Relaxed structures from a DFT study of Ti on W's site at the coherent twin boundary on (112) in W (Im-3m)

They can include metastable forms and reference structures, such as a clean host or a free molecule. Learned potentials proposed many of the starting structures, and made any amorphous part.

A guest at one site (TiW167), relaxed in r2SCAN with the slip held:
168
Lattice="0 -8.9631 0 8.2331 4.4815 0 0 0 36.4246" pbc="T T T"
W 0.915 -6.722 1.212
W 3.662 -6.722 1.211
W 0.917 -2.241 1.212
W 3.66 -2.241 1.212
W 6.405 -2.241 1.212
W 6.405 2.241 1.211
W 0.004 -4.482 2.507
W 2.748 -4.482 2.505
W 5.494 -4.48 2.505
W 0.004 0 2.507
W 2.748 0 2.505
W 5.494 -0.001 2.505
W 1.838 -6.722 3.8
W 1.836 -2.241 3.804
W 4.58 -2.241 3.804
W 7.327 -2.241 3.806
W 4.58 2.241 3.801
W 7.324 2.241 3.8
W 0.926 -4.479 5.087
W 3.672 -4.483 5.085
W 6.413 -4.483 5.089
W 0.926 -0.003 5.087
W 3.672 0.002 5.085
W 6.413 0.001 5.089
W 2.736 -6.722 6.392
W 2.74 -2.241 6.394
W 5.483 -2.241 6.386
W 8.232 -2.241 6.386
W 5.489 2.241 6.385
W 8.227 2.241 6.387
W 1.837 -4.474 7.651
W 4.579 -4.484 7.652
W 7.326 -4.475 7.657
W 1.837 -0.007 7.651
W 4.579 0.002 7.652
W 7.326 -0.007 7.657
Ti 0.892 -6.722 9.022
W 3.66 -6.722 9.022
W 0.898 -2.241 9.022
W 3.66 -2.241 9.022
W 6.369 -2.241 9.022
W 6.39 2.241 9.022
W 1.837 -4.474 10.394
W 4.579 -4.484 10.393
W 7.326 -4.475 10.388
W 1.837 -0.007 10.394
W 4.579 0.002 10.393
W 7.326 -0.007 10.388
W 2.736 -6.722 11.653
W 2.74 -2.241 11.651
W 5.483 -2.241 11.659
W 8.232 -2.241 11.659
W 5.489 2.241 11.659
W 8.227 2.241 11.657
W 0.926 -4.479 12.958
W 3.672 -4.483 12.96
W 6.413 -4.483 12.956
W 0.926 -0.003 12.958
W 3.672 0.002 12.96
W 6.413 0.001 12.956
W 1.838 -6.722 14.245
W 1.836 -2.241 14.241
W 4.58 -2.241 14.241
W 7.327 -2.241 14.239
W 4.58 2.241 14.244
W 7.324 2.241 14.244
W 0.004 -4.482 15.538
W 2.748 -4.482 15.539
W 5.494 -4.48 15.539
W 0.004 0 15.538
W 2.748 0 15.539
W 5.494 -0.001 15.539
W 0.915 -6.722 16.833
W 3.662 -6.722 16.834
W 0.917 -2.241 16.833
W 3.66 -2.241 16.833
W 6.405 -2.241 16.833
W 6.405 2.241 16.833
W 1.83 -4.482 18.128
W 4.574 -4.482 18.129
W 7.319 -4.482 18.128
W 1.83 0 18.128
W 4.574 0 18.129
W 7.319 0 18.128
W 2.743 -6.722 19.423
W 2.743 -2.241 19.423
W 5.487 -2.241 19.423
W 8.232 -2.241 19.423
W 5.487 2.241 19.424
W 8.232 2.241 19.423
W 0.911 -4.481 20.718
W 3.656 -4.481 20.718
W 6.4 -4.482 20.718
W 0.911 0 20.718
W 3.656 0 20.718
W 6.4 0 20.718
W 1.823 -6.722 22.014
W 1.823 -2.241 22.014
W 4.567 -2.241 22.014
W 7.311 -2.241 22.014
W 4.567 2.241 22.014
W 7.311 2.241 22.014
W 2.734 -4.482 23.301
W 5.478 -4.482 23.301
W 8.223 -4.481 23.301
W 2.734 0 23.301
W 5.478 0 23.301
W 8.223 0 23.301
W 0.916 -6.722 24.601
W 3.66 -6.722 24.601
W 0.916 -2.241 24.6
W 3.66 -2.241 24.601
W 6.405 -2.241 24.601
W 6.405 2.241 24.6
W 1.824 -4.481 25.865
W 4.569 -4.482 25.864
W 7.313 -4.482 25.865
W 1.824 0 25.865
W 4.569 0 25.864
W 7.313 0 25.865
W 0.014 -6.722 27.235
W 2.759 -6.722 27.235
W 0.014 -2.241 27.235
W 2.759 -2.241 27.235
W 5.503 -2.241 27.235
W 5.503 2.241 27.235
W 1.824 -4.481 28.604
W 4.569 -4.482 28.605
W 7.313 -4.482 28.605
W 1.824 0 28.604
W 4.569 0 28.605
W 7.313 0 28.605
W 0.916 -6.722 29.869
W 3.66 -6.722 29.868
W 0.916 -2.241 29.869
W 3.66 -2.241 29.869
W 6.405 -2.241 29.869
W 6.405 2.241 29.869
W 2.734 -4.482 31.169
W 5.478 -4.482 31.169
W 8.223 -4.481 31.168
W 2.734 0 31.169
W 5.478 0 31.169
W 8.223 0 31.168
W 1.823 -6.722 32.456
W 1.823 -2.241 32.455
W 4.567 -2.241 32.456
W 7.311 -2.241 32.455
W 4.567 2.241 32.455
W 7.311 2.241 32.455
W 0.911 -4.481 33.751
W 3.656 -4.481 33.751
W 6.4 -4.482 33.751
W 0.911 0 33.751
W 3.656 0 33.751
W 6.4 0 33.751
W 2.743 -6.722 35.046
W 2.743 -2.241 35.046
W 5.487 -2.241 35.047
W 8.232 -2.241 35.047
W 5.487 2.241 35.046
W 8.232 2.241 35.047
W 1.83 -4.482 36.341
W 4.574 -4.482 36.341
W 7.319 -4.482 36.341
W 1.83 0 36.341
W 4.574 0 36.341
W 7.319 0 36.341

A guest at one site (TiW167), relaxed in r2SCAN with the slip held:
168
Lattice="0 -8.9631 0 8.2331 4.4815 0 0 0 36.4246" pbc="T T T"
W 0.915 -6.722 1.212
W 3.659 -6.722 1.211
W 0.915 -2.241 1.212
W 3.659 -2.241 1.211
W 6.406 -2.242 1.212
W 6.406 2.242 1.212
W 0.003 -4.482 2.504
W 2.747 -4.482 2.508
W 5.491 -4.482 2.509
W 0.007 0 2.513
W 2.749 0 2.501
W 5.491 0 2.505
W 1.837 -6.719 3.8
W 1.837 -2.244 3.8
W 4.584 -2.239 3.798
W 7.323 -2.239 3.8
W 4.584 2.239 3.798
W 7.323 2.239 3.8
W 0.921 -4.482 5.088
W 3.67 -4.482 5.094
W 6.414 -4.482 5.09
W 0.924 0 5.082
W 3.665 0 5.099
W 6.42 0 5.084
W 0.009 -6.734 6.394
W 2.752 -6.714 6.382
W 0.009 -2.229 6.394
W 2.752 -2.249 6.382
W 5.493 -2.241 6.385
W 5.493 2.241 6.385
W 4.618 0 7.647
W 7.327 0 7.647
W 1.844 -4.482 7.652
W 4.601 -4.482 7.654
W 7.324 -4.482 7.656
Ti 1.88 0 7.657
W 0.904 -6.702 9.032
W 3.641 -6.722 9.019
W 0.904 -2.261 9.032
W 3.641 -2.241 9.019
W 6.394 -2.24 9.028
W 6.394 2.24 9.028
W 1.828 -4.482 10.393
W 4.571 -4.482 10.39
W 7.321 -4.482 10.39
W 1.814 0 10.394
W 4.559 0 10.383
W 7.315 0 10.393
W 2.739 -6.72 11.659
W 2.739 -2.243 11.659
W 5.482 -2.24 11.656
W 8.222 -2.236 11.661
W 5.482 2.24 11.656
W 8.222 2.236 11.661
W 0.924 0 12.947
W 0.92 -4.482 12.958
W 3.665 -4.482 12.953
W 6.41 -4.482 12.956
W 3.668 0 12.952
W 6.407 0 12.957
W 1.835 -6.723 14.243
W 1.835 -2.24 14.243
W 4.579 -2.24 14.243
W 7.324 -2.243 14.242
W 4.579 2.24 14.243
W 7.324 2.243 14.242
W 0.003 -4.482 15.539
W 2.748 -4.482 15.538
W 5.492 -4.482 15.537
W 0.004 0 15.54
W 2.747 0 15.537
W 5.493 0 15.538
W 0.917 -6.722 16.834
W 3.662 -6.723 16.833
W 0.917 -2.241 16.834
W 3.662 -2.24 16.833
W 6.406 -2.24 16.835
W 6.406 2.24 16.835
W 1.832 -4.482 18.128
W 4.576 -4.482 18.128
W 7.321 -4.482 18.127
W 1.832 0 18.129
W 4.575 0 18.128
W 7.32 0 18.128
W 0.002 -6.722 19.423
W 2.746 -6.722 19.423
W 0.002 -2.241 19.423
W 2.746 -2.241 19.423
W 5.491 -2.241 19.422
W 5.491 2.241 19.422
W 0.915 -4.482 20.718
W 3.659 -4.482 20.718
W 6.403 -4.482 20.718
W 0.915 0 20.718
W 3.659 0 20.718
W 6.403 0 20.718
W 1.827 -6.722 22.014
W 1.827 -2.241 22.014
W 4.571 -2.241 22.014
W 7.315 -2.241 22.014
W 4.571 2.241 22.014
W 7.315 2.241 22.014
W 2.737 -4.482 23.3
W 5.482 -4.482 23.3
W 8.227 -4.482 23.301
W 2.737 0 23.301
W 5.482 0 23.301
W 8.226 0 23.3
W 0.919 -6.722 24.6
W 3.663 -6.722 24.6
W 0.919 -2.241 24.6
W 3.663 -2.241 24.6
W 6.408 -2.241 24.601
W 6.408 2.241 24.601
W 1.827 -4.482 25.864
W 4.571 -4.482 25.865
W 7.315 -4.482 25.865
W 1.828 0 25.865
W 4.571 0 25.865
W 7.316 0 25.865
W 0.013 -6.722 27.234
W 2.757 -6.722 27.234
W 0.013 -2.241 27.234
W 2.757 -2.241 27.234
W 5.502 -2.241 27.235
W 5.502 2.241 27.235
W 1.82 -4.482 28.604
W 4.565 -4.482 28.605
W 7.309 -4.482 28.605
W 1.819 0 28.605
W 4.565 0 28.605
W 7.309 0 28.606
W 0.912 -6.722 29.869
W 3.656 -6.722 29.868
W 0.912 -2.241 29.869
W 3.656 -2.241 29.868
W 6.4 -2.241 29.869
W 6.4 2.241 29.869
W 2.73 -4.482 31.169
W 5.474 -4.482 31.169
W 8.218 -4.482 31.17
W 2.73 0 31.168
W 5.473 0 31.169
W 8.218 0 31.169
W 1.818 -6.722 32.455
W 1.818 -2.241 32.455
W 4.563 -2.241 32.456
W 7.307 -2.241 32.455
W 4.563 2.241 32.456
W 7.307 2.241 32.455
W 0.907 -4.482 33.752
W 3.651 -4.482 33.751
W 6.396 -4.482 33.752
W 0.907 0 33.75
W 3.65 0 33.752
W 6.396 0 33.751
W 2.74 -6.723 35.047
W 2.74 -2.24 35.047
W 5.483 -2.241 35.046
W 8.229 -2.241 35.046
W 5.483 2.241 35.046
W 8.229 2.241 35.046
W 1.828 -4.482 36.342
W 4.572 -4.482 36.342
W 7.316 -4.482 36.342
W 1.827 0 36.344
W 4.573 0 36.34
W 7.315 0 36.341

A guest at one site (TiW167), relaxed in r2SCAN with the slip held:
168
Lattice="0 -8.9631 0 8.2331 4.4815 0 0 0 36.4246" pbc="T T T"
W 0.92 -6.722 1.207
W 3.661 -6.722 1.21
W 0.917 -2.241 1.214
W 3.661 -2.241 1.215
W 6.409 -2.241 1.219
W 6.406 2.241 1.211
W 0.004 -4.478 2.505
W 2.75 -4.483 2.502
W 5.49 -4.484 2.504
W 0.004 -0.004 2.505
W 2.75 0.001 2.502
W 5.49 0.002 2.504
W 1.829 -6.722 3.807
W 1.833 -2.241 3.806
W 4.575 -2.241 3.801
W 7.32 -2.241 3.787
W 4.579 2.241 3.798
W 7.316 2.241 3.799
W 0.925 -4.471 5.081
W 3.666 -4.482 5.086
W 6.414 -4.475 5.092
W 0.925 -0.01 5.081
W 3.666 0 5.086
W 6.414 -0.007 5.092
W 2.745 -6.722 6.383
W 2.747 -2.241 6.392
W 5.473 -2.241 6.385
Ti 8.221 -2.241 6.383
W 5.473 2.241 6.383
W 8.228 2.241 6.387
W 1.826 -4.489 7.648
W 1.826 0.007 7.648
W 4.575 -4.482 7.654
W 7.315 -4.49 7.658
W 4.575 0 7.654
W 7.315 0.009 7.658
W 0.906 -6.722 9.028
W 3.646 -6.722 9.022
W 0.907 -2.241 9.026
W 3.646 -2.241 9.026
W 6.398 -2.241 9.015
W 6.395 2.241 9.012
W 1.84 -4.479 10.395
W 4.585 -4.482 10.392
W 7.331 -4.481 10.397
W 1.84 -0.002 10.395
W 4.585 0 10.392
W 7.331 -0.001 10.397
W 0.002 -6.722 11.66
W 2.747 -6.722 11.656
W 0 -2.241 11.655
W 2.746 -2.241 11.658
W 5.492 -2.241 11.656
W 5.492 2.241 11.655
W 0.93 -4.482 12.957
W 3.674 -4.482 12.956
W 6.417 -4.481 12.956
W 0.93 0 12.957
W 3.674 0 12.956
W 6.417 0 12.956
W 1.839 -6.722 14.243
W 1.838 -2.241 14.243
W 4.583 -2.241 14.243
W 7.328 -2.241 14.242
W 4.582 2.241 14.243
W 7.327 2.241 14.242
W 0.005 -4.481 15.54
W 2.75 -4.481 15.539
W 5.494 -4.481 15.539
W 0.005 0 15.54
W 2.75 0 15.539
W 5.494 0 15.539
W 0.916 -6.722 16.834
W 3.661 -6.722 16.834
W 0.916 -2.241 16.834
W 3.661 -2.241 16.834
W 6.405 -2.241 16.834
W 6.405 2.241 16.834
W 1.829 -4.482 18.129
W 4.574 -4.482 18.129
W 7.318 -4.481 18.129
W 1.829 0 18.129
W 4.574 0 18.129
W 7.318 0 18.129
W 2.742 -6.722 19.423
W 2.742 -2.241 19.423
W 5.486 -2.241 19.423
W 8.23 -2.241 19.423
W 5.486 2.241 19.423
W 8.23 2.241 19.423
W 0.909 -4.482 20.718
W 3.654 -4.482 20.719
W 6.398 -4.482 20.719
W 0.909 0 20.718
W 3.654 0 20.719
W 6.398 0 20.719
W 1.82 -6.722 22.014
W 1.82 -2.241 22.014
W 4.565 -2.241 22.014
W 7.309 -2.241 22.014
W 4.565 2.241 22.014
W 7.309 2.241 22.014
W 2.731 -4.482 23.301
W 5.475 -4.482 23.301
W 8.22 -4.482 23.301
W 2.731 0 23.301
W 5.475 0 23.301
W 8.22 0 23.301
W 0.912 -6.722 24.601
W 3.657 -6.722 24.601
W 0.912 -2.241 24.601
W 3.657 -2.241 24.601
W 6.401 -2.241 24.601
W 6.401 2.241 24.601
W 1.82 -4.481 25.865
W 4.564 -4.482 25.865
W 7.309 -4.482 25.865
W 1.82 0 25.865
W 4.564 0 25.865
W 7.309 0 25.865
W 0.009 -6.722 27.234
W 2.754 -6.722 27.235
W 0.01 -2.241 27.235
W 2.754 -2.241 27.235
W 5.498 -2.241 27.235
W 5.498 2.241 27.235
W 1.825 -4.482 28.604
W 4.57 -4.481 28.605
W 7.314 -4.481 28.605
W 1.825 0 28.604
W 4.57 0 28.605
W 7.314 0 28.605
W 0.918 -6.722 29.869
W 3.661 -6.722 29.869
W 0.918 -2.241 29.869
W 3.661 -2.241 29.869
W 6.406 -2.241 29.869
W 6.406 2.241 29.869
W 2.737 -4.481 31.169
W 5.481 -4.482 31.168
W 8.225 -4.482 31.168
W 2.737 0 31.169
W 5.481 0 31.168
W 8.225 0 31.168
W 1.825 -6.722 32.455
W 1.826 -2.241 32.456
W 4.571 -2.241 32.456
W 7.314 -2.241 32.454
W 4.571 2.241 32.455
W 7.315 2.241 32.455
W 0.915 -4.482 33.751
W 3.659 -4.482 33.75
W 6.404 -4.482 33.751
W 0.915 0 33.751
W 3.659 0 33.75
W 6.404 0 33.751
W 0.001 -6.722 35.049
W 2.748 -6.722 35.046
W 0.002 -2.241 35.047
W 2.746 -2.241 35.047
W 5.49 -2.241 35.047
W 5.49 2.241 35.046
W 1.833 -4.482 36.341
W 4.579 -4.48 36.341
W 7.321 -4.481 36.342
W 1.833 0 36.341
W 4.579 -0.001 36.341
W 7.321 0 36.342

A guest at one site (TiW167), relaxed in r2SCAN with the slip held:
168
Lattice="0 -8.9631 0 8.2331 4.4815 0 0 0 36.4246" pbc="T T T"
Ti 0.916 -6.722 1.211
W 3.67 -6.722 1.21
W 0.916 -2.241 1.212
W 3.67 -2.241 1.215
W 6.397 -2.241 1.212
W 6.395 2.241 1.207
W 0 -4.471 2.509
W 2.745 -4.488 2.502
W 5.494 -4.481 2.508
W 0 -0.01 2.509
W 2.745 0.007 2.502
W 5.494 0 2.508
W 1.839 -6.722 3.808
W 1.843 -2.241 3.802
W 4.581 -2.241 3.805
W 7.332 -2.241 3.794
W 4.585 2.241 3.801
W 7.328 2.241 3.795
W 0.925 -4.479 5.088
W 3.672 -4.479 5.088
W 6.414 -4.481 5.09
W 0.925 -0.003 5.088
W 3.672 -0.002 5.088
W 6.414 -0.001 5.09
W 2.741 -6.722 6.38
W 0 -2.241 6.385
W 2.744 -2.241 6.388
W 5.489 -2.241 6.389
W 8.23 -2.241 6.39
W 5.489 2.241 6.383
W 1.836 -4.482 7.65
W 1.836 0 7.65
W 4.579 -4.483 7.651
W 7.324 -4.482 7.652
W 4.579 0.001 7.651
W 7.324 0 7.652
W 0.904 -6.722 9.02
W 3.648 -6.722 9.02
W 0.904 -2.241 9.021
W 3.648 -2.241 9.021
W 6.392 -2.241 9.022
W 6.392 2.241 9.021
W 1.836 -4.481 10.392
W 4.581 -4.482 10.393
W 7.326 -4.481 10.392
W 1.836 0 10.392
W 4.581 0 10.393
W 7.326 0 10.392
W 0 -6.722 11.656
W 2.744 -6.722 11.655
W 0 -2.241 11.656
W 2.744 -2.241 11.656
W 5.489 -2.241 11.656
W 5.489 2.241 11.655
W 0.926 -4.481 12.956
W 3.671 -4.482 12.956
W 6.415 -4.482 12.956
W 0.926 0 12.956
W 3.671 0 12.956
W 6.415 0 12.956
W 1.837 -6.722 14.242
W 1.837 -2.241 14.242
W 4.581 -2.241 14.242
W 7.326 -2.241 14.242
W 4.581 2.241 14.242
W 7.326 2.241 14.242
W 0.004 -4.482 15.539
W 2.749 -4.481 15.539
W 5.493 -4.481 15.539
W 0.004 0 15.539
W 2.749 0 15.539
W 5.493 0 15.539
W 0.917 -6.722 16.834
W 3.661 -6.722 16.834
W 0.916 -2.241 16.833
W 3.661 -2.241 16.834
W 6.405 -2.241 16.834
W 6.405 2.241 16.834
W 1.83 -4.482 18.128
W 4.574 -4.482 18.128
W 7.319 -4.481 18.128
W 1.83 0 18.128
W 4.574 0 18.128
W 7.319 0 18.128
W 2.743 -6.722 19.423
W 2.743 -2.241 19.423
W 5.487 -2.241 19.423
W 8.232 -2.241 19.423
W 5.487 2.241 19.423
W 8.232 2.241 19.423
W 0.911 -4.481 20.718
W 3.655 -4.482 20.718
W 6.4 -4.482 20.718
W 0.911 0 20.718
W 3.655 0 20.718
W 6.4 0 20.718
W 1.822 -6.722 22.014
W 1.822 -2.241 22.014
W 4.567 -2.241 22.014
W 7.311 -2.241 22.014
W 4.567 2.241 22.014
W 7.311 2.241 22.014
W 2.733 -4.482 23.301
W 5.477 -4.481 23.301
W 8.222 -4.481 23.301
W 2.733 0 23.301
W 5.477 0 23.301
W 8.222 0 23.301
W 0.914 -6.722 24.601
W 3.659 -6.722 24.601
W 0.914 -2.241 24.601
W 3.659 -2.241 24.601
W 6.403 -2.241 24.601
W 6.403 2.241 24.601
W 1.822 -4.481 25.865
W 4.566 -4.481 25.864
W 7.311 -4.482 25.865
W 1.822 0 25.865
W 4.566 0 25.864
W 7.311 0 25.865
W 0.011 -6.722 27.235
W 2.755 -6.722 27.235
W 0.011 -2.241 27.236
W 2.756 -2.241 27.235
W 5.5 -2.241 27.235
W 5.5 2.241 27.235
W 1.824 -4.482 28.606
W 4.568 -4.482 28.604
W 7.313 -4.481 28.606
W 1.824 0 28.606
W 4.568 0 28.604
W 7.313 0 28.606
W 0.915 -6.722 29.871
W 3.661 -6.722 29.869
W 0.916 -2.241 29.87
W 3.66 -2.241 29.87
W 6.404 -2.241 29.871
W 6.404 2.241 29.87
W 2.734 -4.482 31.169
W 5.479 -4.481 31.17
W 8.222 -4.481 31.171
W 2.734 0 31.169
W 5.479 -0.001 31.17
W 8.222 0 31.171
W 1.825 -6.722 32.454
W 1.822 -2.241 32.459
W 4.566 -2.241 32.46
W 7.313 -2.241 32.462
W 4.566 2.241 32.455
W 7.311 2.241 32.456
W 3.656 -4.483 33.75
W 3.656 0.001 33.75
W 0.911 -4.479 33.752
W 6.397 -4.484 33.751
W 0.911 -0.003 33.752
W 6.397 0.002 33.751
W 5.483 -2.241 35.047
W 8.229 -2.241 35.039
W 5.487 2.241 35.043
W 8.225 2.241 35.046
W 2.736 -6.722 35.054
W 2.74 -2.241 35.053
W 1.833 -4.472 36.338
W 4.573 -4.482 36.339
W 7.322 -4.475 36.346
W 1.833 -0.009 36.338
W 4.573 0 36.339
W 7.322 -0.007 36.346

A guest at one site (TiW167), relaxed in r2SCAN with the slip held:
168
Lattice="0 -8.9631 0 8.2331 4.4815 0 0 0 36.4246" pbc="T T T"
W 0.913 -6.712 1.215
W 3.658 -6.729 1.207
W 0.913 -2.251 1.215
W 3.658 -2.234 1.207
W 6.406 -2.241 1.213
W 6.406 2.241 1.213
W 0.007 -4.482 2.499
W 2.755 -4.482 2.506
W 5.493 -4.482 2.509
W 0.011 0 2.498
W 2.751 0 2.513
W 5.497 0 2.505
W 1.836 -6.72 3.801
W 1.836 -2.243 3.801
W 4.584 -2.243 3.802
W 7.324 -2.242 3.803
W 4.584 2.243 3.802
W 7.324 2.242 3.803
W 0.927 -4.482 5.085
W 3.67 -4.482 5.088
W 6.416 -4.482 5.089
W 0.924 0 5.09
W 3.669 0 5.081
W 6.416 0 5.084
W 2.744 -6.723 6.386
W 2.744 -2.241 6.386
W 5.487 -2.24 6.387
W 8.232 -2.241 6.388
W 5.487 2.24 6.387
W 8.232 2.241 6.388
W 1.838 0 7.649
W 1.835 -4.482 7.651
W 4.58 -4.482 7.652
W 7.324 -4.482 7.652
W 4.58 0 7.65
W 7.324 0 7.651
W 0.904 -6.723 9.022
W 3.648 -6.722 9.022
W 0.904 -2.24 9.022
W 3.648 -2.241 9.022
W 6.393 -2.241 9.023
W 6.393 2.241 9.023
W 1.837 -4.482 10.392
W 4.581 -4.482 10.393
W 7.325 -4.482 10.393
W 1.837 0 10.392
W 4.582 0 10.392
W 7.327 0 10.392
W 0.001 -6.722 11.656
W 2.745 -6.723 11.656
W 0.001 -2.241 11.656
W 2.745 -2.241 11.656
W 5.489 -2.241 11.656
W 5.489 2.241 11.656
W 0.927 -4.482 12.956
W 3.671 -4.482 12.956
W 6.415 -4.482 12.956
W 0.927 0 12.956
W 3.671 0 12.956
W 6.415 0 12.956
W 1.837 -6.722 14.243
W 1.837 -2.241 14.243
W 4.582 -2.241 14.243
W 7.326 -2.241 14.243
W 4.582 2.241 14.243
W 7.326 2.241 14.243
W 0.004 -4.482 15.539
W 2.749 -4.482 15.539
W 5.493 -4.482 15.539
W 0.004 0 15.539
W 2.749 0 15.539
W 5.493 0 15.539
W 0.916 -6.722 16.834
W 3.661 -6.722 16.834
W 0.916 -2.241 16.834
W 3.661 -2.241 16.834
W 6.405 -2.241 16.834
W 6.405 2.241 16.834
W 1.83 -4.482 18.128
W 4.574 -4.482 18.128
W 7.318 -4.482 18.129
W 1.83 0 18.128
W 4.574 0 18.128
W 7.318 0 18.128
W 2.743 -6.722 19.423
W 2.743 -2.241 19.423
W 5.487 -2.241 19.423
W 8.231 -2.241 19.423
W 5.487 2.241 19.423
W 8.231 2.241 19.423
W 0.91 -4.482 20.718
W 3.655 -4.482 20.718
W 6.399 -4.482 20.718
W 0.91 0 20.718
W 3.655 0 20.718
W 6.399 0 20.718
W 1.822 -6.722 22.014
W 1.822 -2.241 22.014
W 4.566 -2.241 22.014
W 7.311 -2.241 22.014
W 4.566 2.241 22.014
W 7.311 2.241 22.014
W 2.732 -4.482 23.301
W 5.477 -4.482 23.301
W 8.221 -4.482 23.301
W 2.732 0 23.301
W 5.477 0 23.301
W 8.221 0 23.301
W 0.914 -6.723 24.601
W 3.659 -6.722 24.601
W 0.914 -2.241 24.601
W 3.659 -2.241 24.601
W 6.403 -2.241 24.601
W 6.403 2.241 24.601
W 1.822 -4.482 25.865
W 4.566 -4.482 25.864
W 7.31 -4.482 25.865
W 1.822 0 25.865
W 4.567 0 25.864
W 7.311 0 25.864
W 0.011 -6.722 27.235
W 2.755 -6.723 27.235
W 0.011 -2.241 27.235
W 2.755 -2.24 27.235
W 5.5 -2.241 27.234
W 5.5 2.241 27.234
W 1.824 -4.482 28.606
W 4.569 -4.482 28.606
W 7.313 -4.482 28.607
W 1.821 0 28.608
W 4.568 0 28.605
W 7.312 0 28.605
W 0.916 -6.723 29.871
W 3.66 -6.722 29.869
W 0.916 -2.241 29.871
W 3.66 -2.241 29.869
W 6.405 -2.241 29.87
W 6.405 2.241 29.87
W 2.733 -4.482 31.172
W 5.476 -4.482 31.173
W 8.223 -4.482 31.176
W 2.736 0 31.167
W 5.476 0 31.168
W 8.222 0 31.169
W 1.823 -6.72 32.456
W 1.823 -2.243 32.456
W 4.568 -2.24 32.454
W 7.309 -2.239 32.455
W 4.568 2.24 32.454
W 7.309 2.239 32.455
W 0.909 0 33.744
W 6.399 0 33.748
W 0.904 -4.482 33.751
W 3.652 -4.482 33.758
W 6.395 -4.482 33.752
W 3.648 0 33.759
W 2.747 -6.712 35.042
W 2.747 -2.251 35.042
W 5.486 -2.241 35.044
W 5.486 2.241 35.044
W 0.001 -6.729 35.05
W 0.001 -2.234 35.05
W 1.83 -4.482 36.341
W 4.584 -4.482 36.345
W 7.31 -4.482 36.342
Ti 1.83 0 36.341
W 4.582 0 36.34
W 7.309 0 36.337
